Relaxed crystal structures

TlGa3O6 (Cm), relaxed in HSE06:
{"group": "Cm", "cell": {"a": 12.738, "b": 3.162, "c": 6.004, "beta": 102.66}, "sites": [["Ga", "2a", 0.086, 0, 0.795], ["Ga", "2a", 0.9004, 0, 0.2023], ["Tl", "2a", 0.3324, 0, 0.6734], ["Ga", "2a", 0.6383, 0, 0.3005], ["O", "2a", 0.1395, 0, 0.1072], ["O", "2a", 0.8183, 0, 0.9122], ["O", "2a", 0.4789, 0, 0.2539], ["O", "2a", 0.5088, 0, 0.752], ["O", "2a", 0.8048, 0, 0.3988], ["O", "2a", 0.1498, 0, 0.5416]]}

InGa3O6 (Cm), relaxed in HSE06:
{"group": "Cm", "cell": {"a": 12.61, "b": 3.132, "c": 5.934, "beta": 103.01}, "sites": [["Ga", "2a", 0.087, 0, 0.795], ["Ga", "2a", 0.9046, 0, 0.2047], ["In", "2a", 0.3349, 0, 0.6769], ["Ga", "2a", 0.645, 0, 0.3048], ["O", "2a", 0.1473, 0, 0.1086], ["O", "2a", 0.8269, 0, 0.9068], ["O", "2a", 0.4853, 0, 0.2568], ["O", "2a", 0.5074, 0, 0.7493], ["O", "2a", 0.813, 0, 0.4127], ["O", "2a", 0.1581, 0, 0.5501]]}

In3O3(BO3) (P63/m), relaxed in HSE06:
{"group": "P6_3/m", "cell": {"a": 9.225, "c": 3.475}, "sites": [["In", "6h", 0.3448, 0.0156, 0.25], ["B", "2c", "1/3", "2/3", 0.25], ["O", "6h", 0.444, 0.8387, 0.25], ["O", "6h", 0.3148, 0.2196, 0.25]]}
